Relaxed surfaces of Mn2Fe3Ga3 (Pmmm)

Miller indices refer to the conventional cell with roughly a = 3.6 Å, b = 3.7 Å, c = 7.6 Å. A slab's termination, or an adsorbate's site, needn't be the most stable one. Unless it was free, the lattice is the bulk crystal's, which may come from another functional.

A (001) slab (6 Fe, 6 Ga and 4 Mn atoms, net moment 27.8 μB), relaxed in r2SCAN with the first 8 atoms held:
16
Lattice="3.6965 0 0 0 3.6324 0 0 0 27.7834" pbc="T T F"
Mn 0 0 5.803
Ga 1.848 1.816 5.926
Fe 1.848 0 7.802
Fe 0 1.816 7.819
Ga 1.848 1.816 9.656
Mn 0 0 9.76
Ga 1.848 0 11.681
Fe 0 1.816 11.681
Mn 0 0 13.6
Ga 1.848 1.816 13.706
Fe 1.848 0 15.539
Fe 0 1.816 15.53
Ga 1.848 1.816 17.411
Mn 0 0 17.459
Fe 0 1.816 19.327
Ga 1.848 0 19.581

A (001) slab with H added as an adsorbate (24 Fe, 24 Ga, 1 H and 16 Mn atoms, net moment 110.9 μB), relaxed in r2SCAN with the first 32 atoms held:
65
Lattice="-7.393 0 0 -3.6965 -7.2649 0 0 0 27.7834" pbc="T T F"
Ga -5.545 -3.632 5.694
Ga -1.848 -3.632 5.694
Ga -5.545 0 5.694
Ga -1.848 0 5.694
Fe -7.393 -5.449 5.951
Fe -3.697 -5.449 5.951
Fe -7.393 -1.816 5.951
Fe -3.697 -1.816 5.951
Mn -7.393 -3.632 7.82
Mn -3.697 -3.632 7.82
Mn -3.697 0 7.82
Mn 0 0 7.82
Ga -9.241 -5.449 7.867
Ga -5.545 -5.449 7.867
Ga -5.545 -1.816 7.867
Ga -1.848 -1.816 7.867
Fe -7.393 -5.449 9.746
Fe -3.697 -5.449 9.746
Fe -5.545 -3.632 9.746
Fe -1.848 -3.632 9.746
Fe -7.393 -1.816 9.746
Fe -3.697 -1.816 9.746
Fe -5.545 0 9.746
Fe -1.848 0 9.746
Ga -9.241 -5.449 11.578
Ga -5.545 -5.449 11.578
Ga -5.545 -1.816 11.578
Ga -1.848 -1.816 11.578
Mn -7.393 -3.632 11.681
Mn -3.697 -3.632 11.681
Mn -3.697 0 11.681
Mn 0 0 11.681
Fe -7.393 -5.449 13.606
Fe -3.697 -5.449 13.597
Ga -9.239 -3.63 13.603
Ga -5.547 -3.63 13.603
Fe -7.393 -1.818 13.601
Fe -3.697 -1.815 13.601
Ga -5.542 -0.003 13.603
Ga -1.851 -0.003 13.603
Mn -7.393 -3.626 15.526
Mn -3.697 -3.625 15.51
Mn -7.393 -0.008 15.51
Mn -3.697 -0.007 15.526
Ga -9.234 -5.449 15.635
Ga -5.552 -5.449 15.635
Ga -5.545 -1.816 15.661
Ga -1.848 -1.816 15.661
Fe -3.697 -5.449 17.411
Fe -9.254 -7.256 17.5
Fe -5.532 -7.256 17.5
Fe -7.393 -5.449 17.459
Fe -5.532 -3.641 17.5
Fe -1.861 -3.641 17.5
Fe -7.393 -1.806 17.486
Fe -3.697 -1.826 17.486
Ga -9.215 -5.449 19.337
Ga -5.571 -5.449 19.337
Ga -5.545 -1.816 19.376
Ga -1.848 -1.816 19.376
Mn -3.697 -7.213 19.498
Mn -3.697 -3.685 19.498
Mn -7.393 -3.609 19.464
Mn -3.697 -0.024 19.464
H -3.697 -5.449 20.33

A (001) slab with H added as an adsorbate (24 Fe, 24 Ga, 1 H and 16 Mn atoms, net moment 110 μB), relaxed in r2SCAN with the first 32 atoms held:
65
Lattice="-7.393 0 0 -3.6965 -7.2649 0 0 0 27.7834" pbc="T T F"
Mn -7.393 -3.632 5.803
Mn -3.697 -3.632 5.803
Mn -3.697 0 5.803
Mn 0 0 5.803
Ga -9.241 -5.449 5.926
Ga -5.545 -5.449 5.926
Ga -5.545 -1.816 5.926
Ga -1.848 -1.816 5.926
Fe -7.393 -5.449 7.819
Fe -3.697 -5.449 7.819
Fe -5.545 -3.632 7.802
Fe -1.848 -3.632 7.802
Fe -7.393 -1.816 7.819
Fe -3.697 -1.816 7.819
Fe -5.545 0 7.802
Fe -1.848 0 7.802
Ga -9.241 -5.449 9.656
Ga -5.545 -5.449 9.656
Ga -5.545 -1.816 9.656
Ga -1.848 -1.816 9.656
Mn -7.393 -3.632 9.76
Mn -3.697 -3.632 9.76
Mn -3.697 0 9.76
Mn 0 0 9.76
Fe -7.393 -5.449 11.681
Fe -3.697 -5.449 11.681
Ga -5.545 -3.632 11.681
Ga -1.848 -3.632 11.681
Fe -7.393 -1.816 11.681
Fe -3.697 -1.816 11.681
Ga -5.545 0 11.681
Ga -1.848 0 11.681
Mn -3.696 -7.264 13.601
Mn -7.393 -3.633 13.601
Mn -3.696 -3.632 13.598
Mn -3.696 -0.001 13.598
Ga -9.241 -5.449 13.704
Ga -5.545 -5.449 13.704
Ga -5.547 -1.816 13.705
Ga -1.846 -1.816 13.705
Fe -3.696 -5.452 15.525
Fe -7.393 -5.446 15.525
Fe -5.543 -3.631 15.537
Fe -1.85 -3.631 15.537
Fe -7.393 -1.816 15.532
Fe -3.696 -1.816 15.525
Fe -5.543 -0.001 15.537
Fe -1.85 -0.001 15.537
Ga -9.241 -5.449 17.403
Ga -5.545 -5.449 17.403
Ga -5.525 -1.816 17.414
Ga -1.868 -1.816 17.414
Mn -7.393 -7.247 17.452
Mn -7.393 -3.621 17.46
Mn -3.696 -3.65 17.452
Mn -7.393 -0.011 17.46
Fe -3.697 -5.492 19.322
Fe -7.393 -5.405 19.323
Fe -7.393 -1.816 19.301
Fe -3.694 -1.816 19.362
Ga -5.483 -3.621 19.585
Ga -1.91 -3.621 19.585
Ga -5.483 -0.012 19.585
Ga -1.91 -0.011 19.585
H -3.684 -1.817 20.906

A (001) slab with H added as an adsorbate (24 Fe, 24 Ga, 1 H and 16 Mn atoms, net moment 110.5 μB), relaxed in r2SCAN with the first 32 atoms held:
65
Lattice="-7.393 0 0 -3.6965 -7.2649 0 0 0 27.7834" pbc="T T F"
Mn -7.393 -3.632 5.803
Mn -3.697 -3.632 5.803
Mn -3.697 0 5.803
Mn 0 0 5.803
Ga -9.241 -5.449 5.926
Ga -5.545 -5.449 5.926
Ga -5.545 -1.816 5.926
Ga -1.848 -1.816 5.926
Fe -7.393 -5.449 7.819
Fe -3.697 -5.449 7.819
Fe -5.545 -3.632 7.802
Fe -1.848 -3.632 7.802
Fe -7.393 -1.816 7.819
Fe -3.697 -1.816 7.819
Fe -5.545 0 7.802
Fe -1.848 0 7.802
Ga -9.241 -5.449 9.656
Ga -5.545 -5.449 9.656
Ga -5.545 -1.816 9.656
Ga -1.848 -1.816 9.656
Mn -7.393 -3.632 9.76
Mn -3.697 -3.632 9.76
Mn -3.697 0 9.76
Mn 0 0 9.76
Fe -7.393 -5.449 11.681
Fe -3.697 -5.449 11.681
Ga -5.545 -3.632 11.681
Ga -1.848 -3.632 11.681
Fe -7.393 -1.816 11.681
Fe -3.697 -1.816 11.681
Ga -5.545 0 11.681
Ga -1.848 0 11.681
Mn -7.393 -3.632 13.6
Mn -3.697 -3.633 13.6
Mn -3.697 0 13.603
Mn 0 0 13.6
Ga -9.241 -5.449 13.704
Ga -5.545 -5.449 13.704
Ga -5.545 -1.816 13.704
Ga -1.848 -1.816 13.704
Fe -3.697 -5.453 15.523
Fe -7.393 -5.444 15.523
Fe -5.545 -3.632 15.535
Fe -1.848 -3.632 15.535
Fe -7.393 -1.812 15.523
Fe -3.697 -1.821 15.523
Fe -5.542 0 15.538
Fe -1.851 0 15.538
Ga -9.233 -5.453 17.399
Ga -5.553 -5.453 17.399
Mn -7.393 -3.616 17.445
Mn -3.697 -3.649 17.445
Ga -5.536 -1.812 17.399
Ga -1.857 -1.812 17.399
Mn -3.697 0 17.443
Mn 0 0 17.433
H 0 0 19.247
Fe -7.393 -5.396 19.321
Fe -3.697 -5.444 19.309
Fe -3.697 -1.869 19.321
Fe -7.393 -1.82 19.309
Ga -5.545 -3.632 19.554
Ga -1.848 -3.632 19.554
Ga -5.364 0 19.687
Ga -2.029 0 19.687

A (001) slab (24 Fe, 24 Ga and 16 Mn atoms, net moment 110.8 μB), relaxed in r2SCAN with the first 32 atoms held:
64
Lattice="-7.393 0 0 -3.6965 -7.2649 0 0 0 27.7834" pbc="T T F"
Ga -5.545 -3.632 5.694
Ga -1.848 -3.632 5.694
Ga -5.545 0 5.694
Ga -1.848 0 5.694
Fe -7.393 -5.449 5.951
Fe -3.697 -5.449 5.951
Fe -7.393 -1.816 5.951
Fe -3.697 -1.816 5.951
Mn -7.393 -3.632 7.82
Mn -3.697 -3.632 7.82
Mn -3.697 0 7.82
Mn 0 0 7.82
Ga -9.241 -5.449 7.867
Ga -5.545 -5.449 7.867
Ga -5.545 -1.816 7.867
Ga -1.848 -1.816 7.867
Fe -7.393 -5.449 9.746
Fe -3.697 -5.449 9.746
Fe -5.545 -3.632 9.746
Fe -1.848 -3.632 9.746
Fe -7.393 -1.816 9.746
Fe -3.697 -1.816 9.746
Fe -5.545 0 9.746
Fe -1.848 0 9.746
Ga -9.241 -5.449 11.578
Ga -5.545 -5.449 11.578
Ga -5.545 -1.816 11.578
Ga -1.848 -1.816 11.578
Mn -7.393 -3.632 11.681
Mn -3.697 -3.632 11.681
Mn -3.697 0 11.681
Mn 0 0 11.681
Fe -7.393 -5.449 13.601
Fe -3.697 -5.449 13.6
Ga -5.544 -3.633 13.6
Ga -1.849 -3.633 13.6
Fe -7.393 -1.816 13.601
Fe -3.697 -1.816 13.601
Ga -5.545 0 13.6
Ga -1.848 0 13.6
Mn -7.393 -3.633 15.513
Mn -3.697 -3.632 15.515
Mn -3.697 0.001 15.513
Mn 0 0 15.515
Ga -9.242 -5.449 15.649
Ga -5.545 -5.449 15.649
Ga -5.545 -1.816 15.649
Ga -1.848 -1.816 15.649
Fe -7.393 -5.449 17.473
Fe -3.697 -5.449 17.472
Fe -5.544 -3.632 17.49
Fe -1.849 -3.632 17.49
Fe -7.393 -1.815 17.472
Fe -3.697 -1.818 17.472
Fe -5.545 0 17.49
Fe -1.848 0 17.49
Ga -9.241 -5.449 19.371
Ga -5.545 -5.449 19.371
Ga -5.545 -1.816 19.367
Ga -1.848 -1.816 19.367
Mn -3.697 -7.261 19.486
Mn -7.393 -3.629 19.482
Mn -3.697 -3.636 19.486
Mn -3.697 -0.004 19.482
